Relaxed point defects in MgZn4S5 (P3m1)

Each is one defect in a periodic cell, named by the atoms that it adds and removes. Nearby atoms may have rearranged, and its site needn't be the most stable one. Unless it was free, the lattice is the bulk crystal's, which may come from another functional.

S in place of one Mg atom (Mg17S91Zn72, charge -1, atomic moments summing to 0.7 μB), loosely relaxed in r2SCAN:
180
Lattice="11.5333 0 0 5.7666 9.9881 0 0 0 31.5492" pbc="T T T"
Mg 13.4 3.249 0.019
Mg 9.696 3.295 0.018
Mg 11.578 6.687 0.009
Mg 7.716 6.758 0.027
Mg 9.526 9.977 0.025
S 13.516 5.527 0.819
S 11.553 8.944 0.818
S 11.531 2.067 0.857
S 3.875 2.24 0.862
S 7.717 2.251 0.89
S 5.808 5.572 0.89
S 9.645 5.56 0.859
S 7.589 8.95 0.87
S 15.026 8.696 1.316
Zn 11.559 2.227 3.113
Zn 13.493 5.562 3.141
Zn 7.726 8.892 3.115
Zn 11.568 8.903 3.139
Zn 3.872 2.233 3.176
Zn 7.725 2.235 3.212
Zn 5.802 5.57 3.212
Zn 9.639 5.564 3.18
Zn 15.432 8.897 3.601
S 3.889 0.015 3.977
S 5.797 3.346 3.998
S 9.653 3.346 3.991
S 1.951 3.353 3.968
S 7.726 6.682 3.996
S 11.58 6.685 3.955
S 0.07 0.036 4.079
S 7.674 0.043 4.097
S 3.874 6.612 4.101
Mg 3.876 0.017 6.411
Mg 1.949 3.348 6.406
Mg 5.797 3.348 6.434
Mg 9.648 3.351 6.428
Mg 7.726 6.681 6.431
Mg 11.572 6.682 6.4
Mg 0.051 0.029 6.501
Mg 7.695 0.033 6.52
Mg 3.875 6.648 6.523
S 3.87 2.238 7.334
S 9.656 5.575 7.332
S 7.724 2.264 7.369
S 11.568 2.258 7.366
S 5.823 5.559 7.37
S 13.462 5.554 7.362
S 7.74 8.891 7.367
S 11.543 8.883 7.364
S 15.409 8.897 7.363
Zn 3.865 2.23 9.658
Zn 7.711 2.235 9.688
Zn 11.553 2.236 9.684
Zn 13.464 5.55 9.681
Zn 5.791 5.56 9.688
Zn 9.638 5.563 9.653
Zn 7.713 8.886 9.685
Zn 11.541 8.882 9.682
Zn 15.397 8.888 9.687
S 0.022 0.014 10.454
S 3.864 0.019 10.455
S 7.705 0.01 10.451
S 1.949 3.336 10.455
S 5.785 3.341 10.453
S 9.633 3.351 10.455
S 3.86 6.667 10.451
S 7.719 6.667 10.454
S 11.553 6.669 10.457
Zn 0.008 0.015 12.784
Zn 3.851 0.019 12.783
Zn 7.695 0.014 12.782
Zn 1.932 3.342 12.783
Zn 5.774 3.344 12.782
Zn 9.619 3.349 12.783
Zn 7.7 6.672 12.782
Zn 11.542 6.674 12.783
Zn 15.384 6.672 12.782
S 5.772 5.56 13.55
S 15.382 8.889 13.549
S 3.851 2.232 13.556
S 7.695 2.23 13.55
S 11.537 2.231 13.551
S 9.619 5.562 13.556
S 13.46 5.558 13.552
S 7.694 8.888 13.552
S 11.536 8.89 13.553
Zn 3.836 2.207 15.891
Zn 7.681 2.206 15.886
Zn 11.525 2.207 15.887
Zn 5.757 5.538 15.886
Zn 9.601 5.536 15.89
Zn 13.448 5.536 15.888
Zn 7.68 8.867 15.887
Zn 11.525 8.866 15.888
Zn 15.37 8.866 15.885
S 11.528 6.649 16.65
S 1.916 3.32 16.654
S 5.762 3.322 16.651
S 9.606 3.32 16.654
S 3.839 6.651 16.653
S 7.682 6.652 16.654
S 9.605 9.979 16.654
S 13.451 9.979 16.653
S 17.294 9.98 16.654
Zn 3.842 0.002 18.999
Zn 7.686 0.003 18.998
Zn 11.53 0.004 19
Zn 5.765 3.334 18.995
Zn 9.609 3.333 18.999
Zn 13.452 3.334 18.999
Zn 7.686 6.664 18.998
Zn 11.531 6.663 18.994
Zn 15.375 6.664 18.998
S 3.839 2.22 19.749
S 9.606 5.55 19.75
S 7.681 2.22 19.751
S 11.527 2.22 19.753
S 5.76 5.549 19.751
S 13.448 5.551 19.752
S 7.683 8.879 19.754
S 11.527 8.877 19.753
S 15.371 8.879 19.754
Zn 3.83 2.212 22.097
Zn 7.668 2.213 22.099
Zn 11.517 2.21 22.103
Zn 5.751 5.535 22.099
Zn 9.594 5.539 22.097
Zn 13.438 5.54 22.1
Zn 7.672 8.87 22.103
Zn 11.516 8.868 22.1
Zn 15.363 8.87 22.105
S 9.593 3.324 22.847
S 13.444 3.323 22.846
S 7.674 6.648 22.847
S 15.364 6.648 22.848
S 9.598 9.984 22.846
S 13.438 9.984 22.848
S 5.75 3.322 22.857
S 11.517 6.65 22.852
S 17.287 9.982 22.851
Zn 3.833 0.001 25.199
Zn 11.531 0.009 25.213
Zn 5.75 3.325 25.213
Zn 9.599 3.339 25.199
Zn 13.448 3.334 25.199
Zn 15.36 6.645 25.201
Zn 7.679 6.654 25.2
Zn 11.512 6.651 25.206
Zn 13.434 9.985 25.201
S 11.52 2.237 25.927
S 7.686 8.867 25.931
S 15.358 8.869 25.902
S 3.826 2.214 25.966
S 7.676 2.218 25.952
S 5.753 5.543 25.958
S 9.591 5.545 25.972
S 13.433 5.544 25.958
S 11.511 8.869 25.951
Zn 3.813 2.202 28.329
Zn 7.675 2.208 28.311
Zn 11.519 2.22 28.287
Zn 9.584 5.538 28.337
Zn 13.435 5.529 28.317
Zn 5.747 5.553 28.317
Zn 7.673 8.875 28.295
Zn 11.496 8.871 28.31
Zn 15.394 8.894 28.251
S 0.013 0.019 28.905
S 15.351 6.665 29.049
S 13.432 9.969 29.032
S 5.753 3.328 29.073
S 9.597 3.321 29.082
S 13.438 3.327 29.085
S 7.672 6.659 29.087
S 11.521 6.654 29.081
S 9.597 9.978 29.086
S 16.187 9.396 31.229
Mg 7.791 0.06 31.489
Mg 5.79 3.352 31.538
Mg 3.941 6.731 31.509

S in place of one Zn atom (Mg18S91Zn71, charge +2), loosely relaxed in r2SCAN:
180
Lattice="11.5333 0 0 5.7666 9.9881 0 0 0 31.5492" pbc="T T T"
Mg 3.848 0.01 0.023
Mg 7.692 0.011 0.02
Mg 11.537 0.016 0.012
Mg 5.772 3.343 0.031
Mg 9.615 3.343 0.018
Mg 13.46 3.344 0.023
Mg 7.693 6.674 0.019
Mg 11.536 6.671 0.023
Mg 15.382 6.675 0.022
S 3.848 2.231 0.882
S 7.696 2.231 0.881
S 11.537 2.234 0.877
S 5.771 5.565 0.882
S 9.613 5.562 0.881
S 13.461 5.564 0.882
S 7.689 8.894 0.879
S 11.538 8.891 0.882
S 15.384 8.895 0.879
Zn 3.836 2.221 3.224
Zn 7.68 2.221 3.223
Zn 11.524 2.223 3.221
Zn 5.757 5.553 3.224
Zn 9.6 5.552 3.223
Zn 13.447 5.553 3.224
Zn 7.678 8.882 3.222
Zn 11.524 8.881 3.224
Zn 15.369 8.883 3.222
S 3.838 0.004 3.99
S 7.683 0.004 3.989
S 11.527 0.007 3.988
S 5.761 3.335 3.989
S 9.605 3.335 3.987
S 13.449 3.335 3.987
S 7.682 6.666 3.989
S 11.526 6.663 3.989
S 15.372 6.666 3.989
Mg 3.842 0.003 6.444
Mg 7.686 0.003 6.443
Mg 11.53 0.003 6.442
Mg 5.764 3.333 6.442
Mg 9.608 3.332 6.44
Mg 13.453 3.333 6.441
Mg 7.685 6.662 6.443
Mg 11.53 6.662 6.443
Mg 15.375 6.663 6.443
S 3.842 2.223 7.33
S 7.687 2.223 7.33
S 11.531 2.223 7.329
S 5.764 5.552 7.333
S 9.609 5.551 7.329
S 13.454 5.552 7.329
S 7.686 8.882 7.331
S 11.531 8.881 7.333
S 15.376 8.882 7.331
Zn 3.837 2.193 9.648
Zn 7.681 2.193 9.648
Zn 11.526 2.19 9.645
Zn 9.606 5.519 9.646
Zn 13.448 5.522 9.647
Zn 7.68 8.851 9.649
Zn 15.367 8.854 9.65
Zn 5.759 5.523 9.653
Zn 11.525 8.851 9.653
S 1.914 3.307 10.435
S 5.761 3.306 10.436
S 9.607 3.305 10.437
S 3.837 6.638 10.436
S 7.687 6.636 10.436
S 11.528 6.634 10.435
S 5.76 9.966 10.438
S 9.603 9.968 10.434
S 13.449 9.968 10.436
Zn 1.921 3.322 12.755
Zn 5.768 3.324 12.757
Zn 9.614 3.321 12.757
Zn 11.53 6.645 12.756
Zn 3.841 6.652 12.756
Zn 7.692 6.651 12.757
Zn 5.767 9.98 12.758
Zn 9.605 9.986 12.755
Zn 13.458 9.986 12.757
S 5.764 5.541 13.536
S 7.684 8.869 13.55
S 11.529 8.868 13.527
S 15.376 8.87 13.548
S 3.838 2.214 13.553
S 7.69 2.214 13.553
S 11.533 2.209 13.565
S 9.608 5.532 13.555
S 13.451 5.534 13.553
Zn 5.767 5.517 15.842
Zn 11.533 8.838 15.83
Zn 3.851 2.184 15.86
Zn 7.684 2.183 15.86
Zn 11.534 2.181 15.864
Zn 9.616 5.519 15.865
Zn 13.45 5.522 15.86
Zn 7.698 8.841 15.857
Zn 15.37 8.84 15.854
S 5.769 3.309 16.649
S 3.845 6.625 16.645
S 7.689 6.626 16.65
S 9.617 9.958 16.637
S 13.449 9.956 16.63
S 1.913 3.293 16.69
S 9.626 3.291 16.688
S 11.533 6.632 16.653
S 5.768 9.96 16.669
Zn 5.768 3.338 18.948
Zn 2.134 3.429 18.949
Zn 3.841 6.628 18.944
Zn 7.677 6.626 18.948
Zn 5.759 9.764 18.936
Zn 9.647 9.969 18.93
Zn 13.416 9.965 18.921
Zn 9.449 3.381 18.959
Zn 11.526 6.653 18.95
S 15.33 8.844 19.735
S 7.719 8.85 19.742
S 3.875 2.184 19.771
S 7.653 2.179 19.76
S 5.755 5.541 19.755
S 9.607 5.533 19.775
S 13.442 5.55 19.785
S 11.527 8.852 19.768
S 11.495 2.068 19.918
S 11.496 2.063 21.99
Zn 7.844 8.842 22.035
Zn 15.207 8.838 22.027
Zn 3.939 2.221 22.104
Zn 7.577 2.187 22.084
Zn 5.748 5.573 22.082
Zn 9.582 5.58 22.104
Zn 13.486 5.579 22.123
Zn 11.524 8.836 22.105
S 11.491 0.102 22.722
S 3.87 0.018 22.881
S 7.648 0.004 22.885
S 2.176 3.426 22.937
S 5.782 3.386 22.904
S 9.403 3.369 22.901
S 11.528 6.627 22.872
S 7.658 6.703 22.88
S 15.405 6.718 22.886
Zn 11.536 6.691 25.233
Zn 3.868 0.037 25.251
Zn 7.683 0.038 25.257
Zn 1.994 3.385 25.273
Zn 5.771 3.37 25.268
Zn 9.597 3.373 25.277
Zn 7.68 6.689 25.254
Zn 15.385 6.699 25.256
Zn 11.549 0.095 25.392
S 7.688 8.922 25.947
S 3.873 2.236 26.006
S 7.691 2.247 25.989
S 11.556 2.31 25.955
S 5.765 5.587 25.985
S 9.607 5.589 25.97
S 13.463 5.6 25.986
S 11.54 8.9 25.977
S 15.397 8.933 25.953
Zn 5.779 5.57 28.35
Zn 9.622 5.567 28.347
Zn 7.701 8.895 28.345
Zn 11.537 8.89 28.345
Zn 15.383 8.897 28.346
Zn 3.873 2.238 28.365
Zn 7.693 2.235 28.354
Zn 11.555 2.248 28.356
Zn 13.47 5.571 28.353
S 3.852 0.015 29.091
S 7.695 0.014 29.085
S 11.545 0.024 29.07
S 9.624 3.347 29.083
S 1.944 3.351 29.09
S 5.786 3.358 29.103
S 3.859 6.685 29.088
S 7.702 6.681 29.084
S 11.543 6.675 29.092

S in place of one Zn atom (Mg18S91Zn71, charge +1, atomic moments summing to 0.7 μB), relaxed in r2SCAN:
180
Lattice="11.5333 0 0 5.7666 9.9881 0 0 0 31.5492" pbc="T T T"
Mg 3.847 0.017 0.011
Mg 7.695 0.018 0.011
Mg 5.773 3.35 0.023
Mg 9.618 3.35 0.01
Mg 13.461 3.35 0.011
Mg 7.693 6.682 0.007
Mg 11.538 6.681 0.019
Mg 15.385 6.683 0.012
S 3.849 2.237 0.888
S 7.698 2.238 0.888
S 11.54 2.239 0.885
S 5.774 5.572 0.889
S 9.614 5.57 0.887
S 13.464 5.571 0.887
S 7.69 8.901 0.885
S 11.538 8.902 0.891
S 15.388 8.903 0.885
Zn 3.837 2.224 3.226
Zn 7.684 2.223 3.226
Zn 11.527 2.224 3.224
Zn 5.761 5.555 3.227
Zn 9.603 5.555 3.226
Zn 13.451 5.555 3.226
Zn 7.681 8.884 3.225
Zn 11.527 8.884 3.228
Zn 15.373 8.884 3.225
S 3.84 0.007 4
S 7.687 0.007 4.001
S 11.53 0.008 4
S 5.764 3.336 3.997
S 9.609 3.337 3.998
S 13.452 3.337 3.998
S 7.686 6.667 4
S 11.531 6.666 3.998
S 15.376 6.668 4
Mg 0.002 0 6.453
Mg 3.846 0 6.453
Mg 7.69 0.001 6.454
Mg 1.923 3.329 6.451
Mg 5.769 3.33 6.451
Mg 9.613 3.329 6.451
Mg 3.846 6.66 6.453
Mg 7.69 6.659 6.454
Mg 11.535 6.659 6.452
S 3.847 2.221 7.34
S 7.692 2.221 7.341
S 11.536 2.22 7.341
S 5.769 5.549 7.342
S 9.614 5.549 7.341
S 13.458 5.549 7.34
S 7.691 8.879 7.343
S 11.536 8.878 7.343
S 15.38 8.879 7.343
Zn 3.839 2.196 9.667
Zn 7.682 2.197 9.667
Zn 11.528 2.195 9.667
Zn 5.761 5.525 9.669
Zn 9.607 5.523 9.667
Zn 13.449 5.523 9.667
Zn 7.683 8.854 9.67
Zn 11.528 8.855 9.67
Zn 15.372 8.855 9.67
S 1.918 3.308 10.445
S 5.763 3.309 10.446
S 9.609 3.307 10.446
S 3.84 6.637 10.444
S 7.688 6.636 10.444
S 11.53 6.638 10.445
S 5.764 9.968 10.447
S 9.607 9.969 10.444
S 13.453 9.97 10.444
Zn 1.928 3.316 12.771
Zn 5.772 3.32 12.773
Zn 9.617 3.317 12.771
Zn 3.847 6.643 12.771
Zn 7.7 6.641 12.771
Zn 11.539 6.646 12.772
Zn 5.773 9.973 12.773
Zn 9.618 9.979 12.771
Zn 13.46 9.979 12.771
S 5.769 5.536 13.547
S 7.693 8.859 13.544
S 11.534 8.863 13.546
S 15.377 8.86 13.545
S 3.845 2.206 13.556
S 7.692 2.207 13.555
S 11.535 2.202 13.556
S 9.617 5.527 13.558
S 13.454 5.527 13.553
Zn 3.841 2.183 15.876
Zn 7.689 2.184 15.875
Zn 11.529 2.179 15.87
Zn 5.762 5.507 15.867
Zn 9.611 5.509 15.879
Zn 13.446 5.509 15.872
Zn 7.693 8.834 15.86
Zn 11.527 8.84 15.864
Zn 15.351 8.828 15.861
S 5.766 3.294 16.649
S 3.84 6.615 16.637
S 7.687 6.619 16.639
S 11.531 6.625 16.643
S 5.757 9.94 16.625
S 9.609 9.955 16.637
S 13.446 9.958 16.637
S 1.908 3.288 16.682
S 9.625 3.286 16.69
Zn 5.767 9.771 18.908
Zn 9.644 9.964 18.949
Zn 13.422 9.966 18.949
Zn 2.023 3.336 18.989
Zn 5.759 3.315 18.97
Zn 9.505 3.335 19.002
Zn 3.835 6.586 18.953
Zn 7.697 6.588 18.956
Zn 11.537 6.644 18.96
S 11.513 2.049 19.747
S 7.721 8.82 19.71
S 15.334 8.818 19.706
S 3.857 2.177 19.772
S 7.656 2.179 19.766
S 5.762 5.523 19.758
S 9.626 5.52 19.764
S 13.436 5.52 19.77
S 11.529 8.847 19.764
S 11.743 1.881 21.872
Zn 7.784 8.829 22.025
Zn 15.214 8.844 22.015
Zn 7.659 2.244 22.106
Zn 3.886 2.26 22.113
Zn 5.76 5.56 22.095
Zn 9.603 5.569 22.105
Zn 13.461 5.63 22.112
Zn 11.499 8.9 22.104
S 17.263 9.932 22.703
S 3.821 0.038 22.863
S 7.657 0.027 22.867
S 5.784 3.367 22.885
S 9.463 3.42 22.915
S 7.676 6.688 22.866
S 11.522 6.693 22.868
S 15.405 6.721 22.871
S 2.154 3.513 22.957
Zn 3.853 0.046 25.216
Zn 7.684 0.044 25.22
Zn 5.769 3.368 25.23
Zn 9.58 3.404 25.222
Zn 7.684 6.697 25.217
Zn 11.532 6.702 25.214
Zn 15.384 6.699 25.222
Zn 11.539 0.109 25.331
Zn 1.988 3.426 25.257
S 11.547 2.321 25.941
S 7.675 8.931 25.941
S 15.396 8.936 25.942
S 3.86 2.245 26.005
S 7.686 2.252 25.992
S 5.766 5.59 25.979
S 9.605 5.612 25.989
S 13.458 5.632 26.007
S 11.531 8.917 25.975
Zn 3.849 2.238 28.349
Zn 7.676 2.241 28.341
Zn 11.53 2.266 28.311
Zn 5.758 5.573 28.332
Zn 9.601 5.577 28.338
Zn 7.672 8.906 28.314
Zn 11.521 8.899 28.328
Zn 15.369 8.909 28.315
Zn 13.448 5.585 28.351
S 3.832 0.017 29.091
S 7.685 0.021 29.09
S 11.526 0.043 29.068
S 5.766 3.362 29.108
S 9.609 3.357 29.091
S 13.457 3.361 29.092
S 7.681 6.695 29.088
S 11.524 6.689 29.105
S 15.38 6.699 29.093
Mg 11.539 0.024 31.545

Mg in place of one S atom (Mg19S89Zn72, charge +2), loosely relaxed in r2SCAN:
180
Lattice="11.5333 0 0 5.7666 9.9881 0 0 0 31.5492" pbc="T T T"
Mg 3.852 0.001 0.025
Mg 7.693 0.004 0.021
Mg 1.935 3.338 0.022
Mg 5.774 3.335 0.023
Mg 9.61 3.338 0.018
Mg 3.852 6.663 0.024
Mg 7.693 6.661 0.021
Mg 11.537 6.666 0.025
Mg 5.773 9.984 0.02
S 3.853 2.223 0.874
S 7.696 2.224 0.875
S 11.54 2.224 0.853
S 5.774 5.554 0.881
S 9.617 5.555 0.875
S 13.462 5.556 0.874
S 7.696 8.881 0.875
S 11.542 8.884 0.882
S 15.383 8.884 0.875
Zn 3.843 2.217 3.225
Zn 7.689 2.216 3.225
Zn 11.531 2.216 3.211
Zn 5.765 5.546 3.229
Zn 9.609 5.545 3.226
Zn 13.454 5.545 3.225
Zn 7.687 8.874 3.226
Zn 11.533 8.875 3.229
Zn 15.377 8.877 3.225
S 0.003 0.003 3.981
S 3.845 0 3.983
S 7.692 0.001 3.986
S 1.92 3.327 3.979
S 5.769 3.327 3.983
S 9.617 3.328 3.98
S 3.845 6.66 3.983
S 7.692 6.659 3.985
S 11.535 6.657 3.984
Mg 0.011 0.008 6.439
Mg 3.855 0.009 6.44
Mg 7.699 0.008 6.443
Mg 1.932 3.337 6.437
Mg 5.776 3.338 6.441
Mg 9.621 3.338 6.439
Mg 3.855 6.667 6.441
Mg 7.699 6.667 6.443
Mg 11.544 6.667 6.441
S 3.855 2.229 7.32
S 7.7 2.23 7.32
S 11.544 2.229 7.318
S 5.777 5.557 7.321
S 9.622 5.558 7.32
S 13.467 5.557 7.319
S 7.7 8.888 7.32
S 11.543 8.887 7.32
S 15.39 8.887 7.32
Zn 3.839 2.216 9.641
Zn 7.683 2.218 9.642
Zn 11.529 2.217 9.64
Zn 5.761 5.545 9.642
Zn 9.608 5.546 9.641
Zn 13.452 5.544 9.64
Zn 7.684 8.876 9.642
Zn 11.53 8.876 9.642
Zn 15.375 8.873 9.642
S 3.844 0.001 10.416
S 7.69 0.001 10.415
S 11.532 0.001 10.418
S 5.764 3.329 10.417
S 9.611 3.329 10.416
S 13.453 3.329 10.419
S 7.688 6.659 10.413
S 11.534 6.659 10.415
S 15.376 6.658 10.42
Zn 3.853 0.023 12.735
Zn 7.695 0.018 12.732
Zn 11.54 0.018 12.735
Zn 13.464 3.349 12.738
Zn 5.767 3.35 12.737
Zn 9.615 3.351 12.733
Zn 3.852 6.667 12.74
Zn 7.693 6.676 12.731
Zn 11.544 6.679 12.733
S 3.845 2.234 13.541
S 7.688 2.235 13.522
S 11.535 2.235 13.529
S 5.773 5.561 13.535
S 9.614 5.565 13.52
S 13.457 5.56 13.54
S 7.694 8.891 13.521
S 11.536 8.893 13.528
S 15.381 8.887 13.522
Zn 7.665 2.205 15.828
Zn 11.533 2.214 15.833
Zn 5.752 5.536 15.846
Zn 9.594 5.564 15.824
Zn 7.694 8.856 15.826
Zn 11.525 8.869 15.838
Zn 15.358 8.861 15.828
Zn 3.833 2.203 15.853
Zn 13.439 5.544 15.852
S 5.759 3.319 16.641
S 9.607 3.33 16.616
S 7.676 6.652 16.642
S 11.52 6.654 16.633
S 15.368 6.654 16.64
S 5.765 9.985 16.618
S 9.604 9.976 16.635
S 13.453 9.984 16.633
S 13.434 3.316 16.655
Zn 5.742 3.326 18.947
Zn 13.439 3.307 18.945
Zn 9.455 3.429 18.865
Zn 3.834 6.64 18.946
Zn 7.676 6.657 18.945
Zn 11.541 6.674 18.936
Zn 5.789 9.865 18.876
Zn 9.632 9.984 18.938
Zn 13.454 9.981 18.934
S 5.759 5.542 19.734
S 13.431 5.518 19.749
S 9.618 5.556 19.75
S 7.703 8.88 19.749
S 11.541 8.878 19.745
S 15.386 8.888 19.745
S 3.815 2.208 19.757
S 7.695 2.214 19.754
Mg 11.441 2.131 20.794
Zn 3.876 2.174 22.084
Zn 7.638 2.177 22.09
Zn 5.757 5.536 22.056
Zn 9.611 5.586 22.077
Zn 13.435 5.586 22.075
Zn 7.735 8.849 22.074
Zn 15.32 8.845 22.077
Zn 11.527 8.862 22.066
S 11.533 0.032 22.784
S 9.641 3.306 22.784
S 1.944 3.337 22.854
S 5.765 3.33 22.86
S 3.846 6.649 22.855
S 7.677 6.647 22.853
S 11.526 6.659 22.863
S 9.619 9.972 22.863
S 13.445 9.975 22.858
Zn 11.568 2.238 23.551
Zn 7.683 -0.001 25.202
Zn 5.771 3.354 25.207
Zn 3.861 6.657 25.203
Zn 7.683 6.657 25.2
Zn 11.533 6.696 25.205
Zn 9.64 9.972 25.205
Zn 2.081 3.423 25.281
Zn 9.512 3.395 25.268
Zn 5.773 9.876 25.269
S 11.549 2.232 25.901
S 3.883 2.194 25.982
S 7.673 2.212 25.965
S 5.77 5.556 25.97
S 9.616 5.576 25.966
S 13.452 5.596 25.983
S 7.712 8.868 25.965
S 11.546 8.887 25.989
S 15.364 8.872 25.964
Zn 7.678 2.203 28.337
Zn 5.76 5.534 28.331
Zn 9.604 5.561 28.34
Zn 13.448 5.563 28.35
Zn 7.696 8.858 28.338
Zn 11.53 8.871 28.35
Zn 15.366 8.863 28.337
Zn 3.851 2.197 28.35
Zn 11.532 2.212 28.474
S 1.927 3.332 29.071
S 5.768 3.32 29.086
S 9.607 3.333 29.066
S 3.848 6.654 29.088
S 7.681 6.65 29.085
S 11.528 6.654 29.091
S 5.769 9.976 29.068
S 9.607 9.978 29.09
S 13.46 9.983 29.084

Mg in place of one S atom (Mg19S89Zn72, charge +4), loosely relaxed in r2SCAN:
180
Lattice="11.5333 0 0 5.7666 9.9881 0 0 0 31.5492" pbc="T T T"
Mg 5.771 3.339 0.03
Mg 3.852 6.662 0.029
Mg 7.687 6.66 0.027
Mg 11.537 6.695 0.015
Mg 9.638 9.981 0.015
Mg 13.443 9.985 0.015
Mg 2.043 3.405 0.072
Mg 9.498 3.411 0.058
Mg 5.775 9.85 0.054
S 11.536 2.222 0.66
S 3.87 2.202 0.887
S 7.679 2.208 0.886
S 5.771 5.555 0.883
S 9.625 5.588 0.886
S 13.449 5.587 0.888
S 7.725 8.876 0.884
S 11.543 8.89 0.899
S 15.358 8.879 0.885
Zn 3.86 2.192 3.25
Zn 7.663 2.201 3.249
Zn 5.758 5.546 3.237
Zn 9.613 5.581 3.25
Zn 7.713 8.865 3.249
Zn 11.531 8.881 3.247
Zn 15.345 8.868 3.25
Zn 13.437 5.58 3.251
Zn 11.529 2.218 3.625
S 7.687 0.002 4.003
S 1.943 3.345 3.978
S 5.762 3.332 3.993
S 9.588 3.349 3.979
S 7.682 6.657 3.995
S 11.528 6.67 4.006
S 15.375 6.658 3.994
S 5.768 9.961 3.98
S 9.612 9.983 4.004
Mg 3.852 0.005 6.48
Mg 7.69 0.006 6.479
Mg 1.944 3.348 6.481
Mg 5.77 3.338 6.472
Mg 9.595 3.349 6.481
Mg 3.849 6.665 6.473
Mg 7.689 6.664 6.473
Mg 11.536 6.671 6.482
Mg 5.771 9.972 6.482
S 3.852 2.225 7.342
S 7.688 2.226 7.341
S 11.536 2.227 7.293
S 5.77 5.556 7.34
S 9.614 5.562 7.342
S 13.459 5.561 7.342
S 7.698 8.882 7.341
S 11.538 8.887 7.349
S 15.378 8.883 7.341
Zn 11.517 2.209 9.644
Zn 3.832 2.209 9.676
Zn 7.674 2.21 9.675
Zn 5.751 5.539 9.673
Zn 9.596 5.542 9.676
Zn 13.442 5.541 9.676
Zn 7.676 8.866 9.675
Zn 11.521 8.87 9.681
Zn 15.364 8.868 9.675
S 11.528 0.002 10.43
S 5.761 3.327 10.441
S 9.61 3.325 10.429
S 13.443 3.323 10.429
S 7.681 6.655 10.442
S 11.527 6.656 10.442
S 15.372 6.657 10.442
S 9.605 9.985 10.442
S 13.453 9.987 10.443
Zn 3.85 0.015 12.773
Zn 7.694 0.014 12.773
Zn 11.54 0.02 12.763
Zn 5.773 3.343 12.771
Zn 9.619 3.343 12.763
Zn 13.462 3.344 12.763
Zn 7.695 6.672 12.772
Zn 11.539 6.672 12.772
Zn 15.383 6.673 12.772
S 3.843 2.229 13.537
S 7.69 2.229 13.537
S 11.534 2.23 13.535
S 5.766 5.556 13.539
S 9.61 5.554 13.538
S 13.454 5.555 13.538
S 7.686 8.886 13.536
S 11.532 8.885 13.54
S 15.379 8.887 13.536
Zn 3.834 2.208 15.863
Zn 7.68 2.207 15.864
Zn 11.523 2.206 15.861
Zn 5.757 5.535 15.864
Zn 9.602 5.533 15.865
Zn 13.448 5.533 15.864
Zn 7.678 8.866 15.863
Zn 11.524 8.866 15.866
Zn 15.37 8.865 15.863
S 5.76 3.32 16.624
S 9.607 3.318 16.625
S 13.447 3.318 16.626
S 3.839 6.65 16.623
S 7.682 6.65 16.622
S 11.528 6.648 16.62
S 9.604 9.981 16.622
S 13.451 9.979 16.622
S 17.294 9.981 16.628
Zn 0.004 0.004 18.941
Zn 3.851 0.007 18.937
Zn 7.691 0.007 18.937
Zn 1.927 3.339 18.94
Zn 5.767 3.342 18.938
Zn 9.613 3.339 18.939
Zn 3.851 6.659 18.938
Zn 7.689 6.663 18.936
Zn 11.537 6.67 18.935
S 3.843 2.224 19.721
S 7.687 2.226 19.715
S 11.532 2.223 19.729
S 5.767 5.552 19.723
S 9.611 5.555 19.718
S 13.454 5.553 19.721
S 7.691 8.879 19.715
S 11.534 8.882 19.718
S 15.377 8.877 19.713
Zn 3.847 2.19 22.023
Zn 7.653 2.196 22.014
Zn 11.526 2.207 22.029
Zn 5.755 5.528 22.028
Zn 9.595 5.564 22.017
Zn 13.436 5.563 22.023
Zn 15.342 8.845 22.013
Zn 7.696 8.85 22.014
Zn 11.526 8.87 22.024
S 5.754 3.316 22.846
S 9.602 3.323 22.814
S 13.446 3.323 22.827
S 3.837 6.643 22.843
S 7.676 6.649 22.842
S 11.519 6.656 22.827
S 9.602 9.973 22.825
S 13.452 9.981 22.826
S 17.289 9.973 22.811
Zn 2.229 3.507 25.044
Zn 9.267 3.55 25.02
Zn 5.779 9.559 25.012
Zn 3.852 6.649 25.149
Zn 7.678 6.652 25.145
Zn 11.537 6.703 25.12
Zn 9.647 9.971 25.118
Zn 13.437 9.981 25.119
Zn 5.764 3.347 25.152
S 3.849 2.191 25.975
S 7.684 2.205 25.97
S 5.764 5.551 25.96
S 9.628 5.584 25.979
S 13.433 5.567 25.976
S 7.724 8.875 25.976
S 11.541 8.885 25.964
S 15.358 8.88 25.97
Mg 11.576 2.268 27.331
Zn 3.903 2.176 28.313
Zn 7.631 2.177 28.309
Zn 5.759 5.539 28.286
Zn 9.613 5.629 28.315
Zn 13.449 5.626 28.314
Zn 7.756 8.842 28.312
Zn 15.312 8.847 28.308
Zn 11.532 8.88 28.29
S 11.541 0.083 28.946
S 9.683 3.302 28.952
S 13.403 3.304 28.976
S 5.77 3.338 29.098
S 3.857 6.657 29.098
S 7.672 6.652 29.096
S 11.534 6.676 29.094
S 9.623 9.983 29.094
S 13.449 9.984 29.092
Zn 11.532 2.216 29.948
